Relaxed crystal structures

MgSn2O5 (Cc), relaxed in r2SCAN:
{"group": "Cc", "cell": {"a": 10.445, "b": 5.329, "c": 7.342, "beta": 111.35}, "sites": [["Sn", "4a", 0, 0.0093, 0], ["Sn", "4a", 0.1307, 0.4923, 0.2266], ["Mg", "4a", 0.8627, 0.4889, 0.2779], ["O", "4a", 0.0067, 0.8009, 0.2506], ["O", "4a", 0.09, 0.6705, 0.9576], ["O", "4a", 0.9295, 0.3455, 0.0623], ["O", "4a", 0.1876, 0.1584, 0.1534], ["O", "4a", 0.8155, 0.8536, 0.8495]]}
